Relaxed structures from a DFT study of Zr at the coincidence interface of Mo(001) with TiN(001)

They can include metastable forms and reference structures, such as a clean host or a free molecule. Learned potentials proposed many of the starting structures, and made any amorphous part.

A slab (Mo74N36Ti36Zr), relaxed in r2SCAN with the first 26 atoms held:
147
Lattice="6.3013 6.3013 0 -6.3013 6.3013 0 0 0 35.49" pbc="T T F"
Ti 0.128 2.231 12.841
N -2.032 6.373 12.768
Ti 2.118 4.221 12.874
Ti 0.077 6.375 12.884
Ti -2.03 8.482 12.884
Ti 2.101 8.51 12.869
Ti 0.106 10.506 12.869
Ti -2.035 4.213 12.968
N -4.114 4.291 12.956
N 0.045 4.298 12.969
N 4.235 4.281 12.975
N 2.178 6.338 12.975
Ti -4.191 6.37 12.968
Ti 4.269 6.372 12.971
N 0.043 8.448 12.971
N -4.107 8.45 12.969
N 0.029 0.049 13.082
N -2.054 2.132 13.082
Mo -3.588 4.816 15.112
Mo -0.289 4.812 15.117
Mo 2.977 5.08 15.126
Mo -3.592 8.115 15.117
Mo -0.277 8.128 15.126
Mo -0.518 1.585 15.201
Mo 3.044 7.966 15.172
Mo -0.438 11.449 15.172
Zr 0.045 2.15 4.58
N -2.061 4.277 6.519
N 2.178 4.282 6.531
N -4.128 6.345 6.519
N 4.24 6.344 6.535
N 0.057 6.372 6.494
N -2.033 8.463 6.494
N 2.148 8.458 6.51
N 0.053 10.553 6.509
Ti -2.131 2.155 6.6
N 0.054 2.158 6.562
Ti 0.055 4.346 6.599
Ti -6.252 6.273 6.6
Ti -4.061 8.46 6.599
Ti -4.138 4.268 6.677
Ti 4.248 4.264 6.681
Ti -2.05 6.356 6.657
Ti 2.161 6.353 6.681
Ti 0.056 8.461 6.675
Ti 0.055 2.159 8.601
N -2.048 6.358 8.649
N 0.056 0.058 8.688
N -2.046 2.16 8.687
N 2.157 2.158 8.67
Ti -2.03 4.24 8.674
Ti 2.136 4.239 8.694
N -4.14 4.266 8.679
N 0.054 4.262 8.67
N 4.256 4.263 8.681
Ti -4.165 6.376 8.675
Ti 0.059 6.357 8.68
N 2.159 6.36 8.681
Ti 4.274 6.379 8.697
Ti -2.049 8.464 8.68
N 0.057 8.462 8.669
Ti 2.162 8.466 8.703
Ti 0.06 10.567 8.702
N 0.057 2.162 10.788
N -2.045 4.25 10.831
Ti -4.122 4.283 10.79
Ti 0.038 4.268 10.799
N 2.157 4.261 10.807
Ti 4.256 4.294 10.809
Ti -2.057 6.349 10.799
N -4.155 6.361 10.83
N 0.064 6.358 10.807
Ti 2.19 6.359 10.808
Ti -4.138 8.443 10.798
N -2.048 8.471 10.807
Ti 0.047 8.452 10.764
N 2.163 8.463 10.81
N 0.058 10.568 10.809
Ti 0.039 0.069 10.857
Ti -2.034 2.142 10.857
N 4.262 6.367 10.853
Mo 1.242 3.347 16.615
Mo -1.913 6.49 16.564
Mo 1.224 6.498 16.613
Mo -1.906 9.628 16.61
Mo 1.232 9.637 16.625
Mo -1.91 3.365 16.653
Mo -5.04 6.495 16.652
Mo 4.382 6.486 16.806
Mo -3.48 4.924 18.234
Mo -0.337 4.931 18.229
Mo 2.802 4.906 18.232
Mo -3.474 8.067 18.231
Mo -0.343 8.061 18.227
Mo 2.795 8.078 18.247
Mo -0.324 1.779 18.258
Mo -0.327 11.201 18.25
Mo 1.241 3.344 19.794
Mo -1.91 3.352 19.804
Mo -5.054 6.493 19.8
Mo -1.911 6.495 19.769
Mo 1.232 6.491 19.797
Mo -1.914 9.637 19.788
Mo 1.239 9.644 19.807
Mo 4.391 6.493 19.854
Mo -0.334 1.77 21.393
Mo -3.484 4.919 21.382
Mo -0.335 4.921 21.38
Mo 2.813 4.917 21.384
Mo -3.484 8.069 21.383
Mo -0.339 8.068 21.375
Mo 2.816 8.07 21.384
Mo -0.334 11.218 21.39
Mo 1.24 3.346 22.943
Mo -5.062 6.493 22.945
Mo -1.911 3.342 22.96
Mo -1.909 6.493 22.95
Mo 1.242 6.497 22.977
Mo 4.391 6.493 22.976
Mo -1.91 9.645 22.954
Mo 1.24 9.642 22.98
Mo -0.355 1.77 24.528
Mo -3.481 4.904 24.528
Mo -0.339 4.937 24.527
Mo 2.817 4.932 24.525
Mo -3.461 8.068 24.528
Mo -0.325 8.069 24.511
Mo 2.805 8.07 24.512
Mo -0.337 11.204 24.527
Mo -1.931 3.335 26.143
Mo 1.242 3.355 26.066
Mo -5.06 6.483 26.065
Mo -1.89 6.504 26.14
Mo 4.369 6.504 26.144
Mo -1.887 9.635 26.137
Mo 1.24 6.512 26.177
Mo 1.241 9.628 26.179
Mo -0.463 8.07 27.526
Mo 2.934 8.07 27.524
Mo -0.244 1.773 27.649
Mo -0.267 4.83 27.593
Mo 2.746 4.817 27.595
Mo -3.551 5.014 27.595
Mo -3.57 8.069 27.648
Mo -0.265 11.318 27.596
Mo 1.239 3.36 28.992
Mo -5.059 6.481 28.99

A slab (Mo74N36Ti36Zr), relaxed in r2SCAN with the first 26 atoms held:
147
Lattice="6.3013 6.3013 0 -6.3013 6.3013 0 0 0 35.49" pbc="T T F"
Ti 0.128 2.231 12.841
N -2.032 6.373 12.768
Ti 2.118 4.221 12.874
Ti 0.077 6.375 12.884
Ti -2.03 8.482 12.884
Ti 2.101 8.51 12.869
Ti 0.106 10.506 12.869
Ti -2.035 4.213 12.968
N -4.114 4.291 12.956
N 0.045 4.298 12.969
N 4.235 4.281 12.975
N 2.178 6.338 12.975
Ti -4.191 6.37 12.968
Ti 4.269 6.372 12.971
N 0.043 8.448 12.971
N -4.107 8.45 12.969
N 0.029 0.049 13.082
N -2.054 2.132 13.082
Mo -3.588 4.816 15.112
Mo -0.289 4.812 15.117
Mo 2.977 5.08 15.126
Mo -3.592 8.115 15.117
Mo -0.277 8.128 15.126
Mo -0.518 1.585 15.201
Mo 3.044 7.966 15.172
Mo -0.438 11.449 15.172
Zr 3.218 7.408 4.71
N 4.21 6.407 6.354
N 2.211 8.41 6.357
N 2.147 4.218 6.542
N -2.027 4.301 6.529
N 0.017 6.344 6.531
N -4.148 6.357 6.489
N -2.038 8.465 6.493
N 0.054 10.565 6.481
N 0.098 2.17 6.555
Ti -4.149 4.292 6.649
Ti 0.028 8.466 6.644
Ti -2.035 10.523 6.649
Ti -1.921 2.283 6.668
Ti 0.057 4.26 6.701
Ti 2.036 6.236 6.665
Ti -6.208 6.35 6.652
Ti -2.042 6.361 6.672
Ti -4.143 8.457 6.694
Ti 4.243 6.38 8.596
Ti 2.179 8.443 8.602
N 0.064 8.461 8.647
N 0.05 0.058 8.668
N -2.041 2.16 8.726
Ti 0.052 2.151 8.739
N -4.142 4.255 8.658
Ti -2.053 4.254 8.694
N 0.056 4.261 8.695
Ti 2.163 4.259 8.716
N 4.26 4.267 8.657
Ti -4.155 6.353 8.674
N -2.047 6.363 8.66
Ti 0.063 6.371 8.701
N 2.158 6.359 8.713
N -4.142 8.457 8.688
Ti -2.034 8.471 8.684
Ti 0.062 10.557 8.68
Ti 0.034 0.055 10.831
N 0.056 2.158 10.815
N -2.045 4.247 10.836
Ti -4.125 4.277 10.784
Ti 0.037 4.278 10.789
N 2.159 4.261 10.815
Ti 4.258 4.298 10.806
N -4.159 6.358 10.829
Ti -2.06 6.351 10.8
N 0.066 6.365 10.816
Ti 2.197 6.368 10.827
N 4.264 6.366 10.826
Ti -4.122 8.438 10.787
N -2.038 8.473 10.81
Ti 0.056 8.456 10.762
N 2.157 8.465 10.787
N 0.058 10.564 10.804
Ti -2.052 2.136 10.857
Mo 1.241 3.349 16.614
Mo -1.912 6.491 16.565
Mo 1.223 6.498 16.614
Mo -1.907 9.627 16.611
Mo 1.232 9.638 16.625
Mo -1.909 3.367 16.652
Mo -5.038 6.497 16.652
Mo 4.384 6.487 16.807
Mo -3.481 4.924 18.234
Mo -0.338 4.931 18.23
Mo 2.801 4.906 18.233
Mo -3.475 8.068 18.232
Mo -0.343 8.061 18.228
Mo 2.795 8.078 18.247
Mo -0.328 11.202 18.25
Mo -0.325 1.779 18.259
Mo 1.239 3.344 19.793
Mo -1.912 3.352 19.804
Mo -5.055 6.493 19.8
Mo -1.913 6.495 19.769
Mo 1.231 6.491 19.797
Mo -1.915 9.637 19.788
Mo 1.237 9.644 19.807
Mo 4.39 6.492 19.854
Mo -0.336 1.769 21.393
Mo -3.487 4.918 21.382
Mo -0.337 4.92 21.381
Mo 2.811 4.916 21.385
Mo -3.486 8.068 21.384
Mo -0.341 8.068 21.375
Mo 2.814 8.069 21.384
Mo -0.336 11.217 21.39
Mo 1.238 3.345 22.943
Mo -5.064 6.492 22.945
Mo -1.914 3.342 22.96
Mo -1.912 6.493 22.95
Mo 1.239 6.496 22.977
Mo 4.388 6.493 22.976
Mo -1.912 9.644 22.954
Mo 1.238 9.641 22.98
Mo -0.358 1.769 24.528
Mo -3.484 4.903 24.528
Mo -0.342 4.936 24.527
Mo 2.814 4.931 24.525
Mo -3.465 8.067 24.528
Mo -0.328 8.067 24.511
Mo 2.802 8.069 24.512
Mo -0.34 11.203 24.527
Mo -1.934 3.334 26.143
Mo 1.239 3.354 26.066
Mo -5.063 6.481 26.066
Mo -1.893 6.503 26.14
Mo 4.366 6.503 26.144
Mo -1.891 9.634 26.137
Mo 1.237 6.511 26.177
Mo 1.238 9.626 26.178
Mo -0.469 8.068 27.526
Mo 2.932 8.068 27.524
Mo -0.247 1.771 27.649
Mo -0.271 4.829 27.593
Mo 2.742 4.817 27.595
Mo -3.555 5.012 27.595
Mo -3.574 8.067 27.648
Mo -0.269 11.315 27.596
Mo 1.235 3.36 28.992
Mo -5.062 6.478 28.99

A slab (Mo74N36Ti36Zr, net moment 1.6 μB), relaxed in r2SCAN with the first 26 atoms held:
147
Lattice="6.3013 6.3013 0 -6.3013 6.3013 0 0 0 35.49" pbc="T T F"
Ti 0.128 2.231 12.841
N -2.032 6.373 12.768
Ti 2.118 4.221 12.874
Ti 0.077 6.375 12.884
Ti -2.03 8.482 12.884
Ti 2.101 8.51 12.869
Ti 0.106 10.506 12.869
Ti -2.035 4.213 12.968
N -4.114 4.291 12.956
N 0.045 4.298 12.969
N 4.235 4.281 12.975
N 2.178 6.338 12.975
Ti -4.191 6.37 12.968
Ti 4.269 6.372 12.971
N 0.043 8.448 12.971
N -4.107 8.45 12.969
N 0.029 0.049 13.082
N -2.054 2.132 13.082
Mo -3.588 4.816 15.112
Mo -0.289 4.812 15.117
Mo 2.977 5.08 15.126
Mo -3.592 8.115 15.117
Mo -0.277 8.128 15.126
Mo -0.518 1.585 15.201
Mo 3.044 7.966 15.172
Mo -0.438 11.449 15.172
Zr 0.044 2.148 4.508
N 0.054 2.158 6.545
N -2.063 4.279 6.524
N 2.18 4.283 6.537
N -4.126 6.342 6.524
N 4.237 6.341 6.539
N 0.057 6.367 6.499
N -2.038 8.463 6.499
N 2.152 8.458 6.516
N 0.053 10.558 6.516
Ti -2.108 2.155 6.609
Ti 0.054 4.322 6.608
Ti -6.251 6.296 6.609
Ti -4.085 8.459 6.608
Ti -4.139 4.267 6.682
Ti 4.248 4.263 6.685
Ti -2.049 6.357 6.661
Ti 2.16 6.353 6.685
Ti 0.055 8.46 6.683
Ti 0.054 2.158 8.587
N 0.056 0.057 8.681
N -2.046 2.16 8.681
N 2.158 2.158 8.664
Ti -2.032 4.243 8.672
Ti 2.137 4.241 8.693
N -4.14 4.266 8.682
N 0.054 4.262 8.664
N 4.255 4.263 8.683
Ti -4.163 6.374 8.673
N -2.048 6.358 8.652
Ti 0.059 6.362 8.685
N 2.159 6.36 8.684
Ti 4.273 6.377 8.694
Ti -2.043 8.464 8.685
N 0.058 8.463 8.674
Ti 2.157 8.466 8.709
Ti 0.06 10.562 8.708
N 0.057 2.162 10.78
N -2.044 4.249 10.831
Ti -4.121 4.284 10.791
Ti 0.038 4.267 10.801
N 2.157 4.26 10.808
Ti 4.255 4.296 10.811
Ti -2.057 6.348 10.799
N -4.156 6.361 10.831
N 0.065 6.357 10.809
Ti 2.191 6.358 10.81
Ti -4.139 8.443 10.8
N -2.048 8.471 10.81
Ti 0.046 8.451 10.762
N 2.163 8.463 10.812
N 0.058 10.568 10.811
Ti 0.039 0.071 10.859
Ti -2.033 2.142 10.86
N 4.263 6.367 10.854
Mo 1.241 3.346 16.615
Mo -1.914 6.49 16.564
Mo 1.223 6.498 16.613
Mo -1.907 9.627 16.61
Mo 1.231 9.637 16.625
Mo -1.91 3.364 16.653
Mo -5.041 6.495 16.652
Mo 4.381 6.485 16.805
Mo -3.482 4.923 18.234
Mo -0.339 4.93 18.23
Mo 2.801 4.906 18.232
Mo -3.476 8.067 18.231
Mo -0.344 8.06 18.227
Mo 2.794 8.077 18.247
Mo -0.326 1.778 18.258
Mo -0.328 11.2 18.25
Mo 1.238 3.343 19.794
Mo -1.912 3.351 19.804
Mo -5.056 6.491 19.8
Mo -1.914 6.494 19.769
Mo 1.23 6.49 19.797
Mo -1.916 9.636 19.788
Mo 1.236 9.643 19.807
Mo 4.389 6.492 19.854
Mo -0.337 1.768 21.393
Mo -3.487 4.917 21.382
Mo -0.338 4.919 21.38
Mo 2.81 4.915 21.384
Mo -3.487 8.068 21.384
Mo -0.342 8.067 21.375
Mo 2.813 8.069 21.384
Mo -0.336 11.217 21.39
Mo 1.237 3.344 22.943
Mo -5.065 6.491 22.945
Mo -1.915 3.341 22.96
Mo -1.913 6.492 22.95
Mo 1.238 6.495 22.977
Mo 4.387 6.492 22.976
Mo -1.913 9.644 22.954
Mo 1.237 9.64 22.98
Mo -0.359 1.768 24.528
Mo -3.485 4.902 24.528
Mo -0.343 4.935 24.527
Mo 2.813 4.93 24.525
Mo -3.465 8.066 24.528
Mo -0.329 8.067 24.511
Mo 2.801 8.068 24.512
Mo -0.341 11.202 24.528
Mo -1.935 3.333 26.143
Mo 1.238 3.353 26.066
Mo -5.064 6.481 26.066
Mo -1.894 6.502 26.139
Mo 4.365 6.502 26.144
Mo -1.891 9.633 26.137
Mo 1.236 6.51 26.177
Mo 1.237 9.625 26.178
Mo -0.468 8.067 27.526
Mo 2.929 8.068 27.524
Mo -0.248 1.77 27.649
Mo -0.271 4.828 27.593
Mo 2.741 4.815 27.595
Mo -3.556 5.012 27.595
Mo -3.574 8.067 27.648
Mo -0.27 11.315 27.596
Mo 1.235 3.358 28.992
Mo -5.064 6.479 28.99
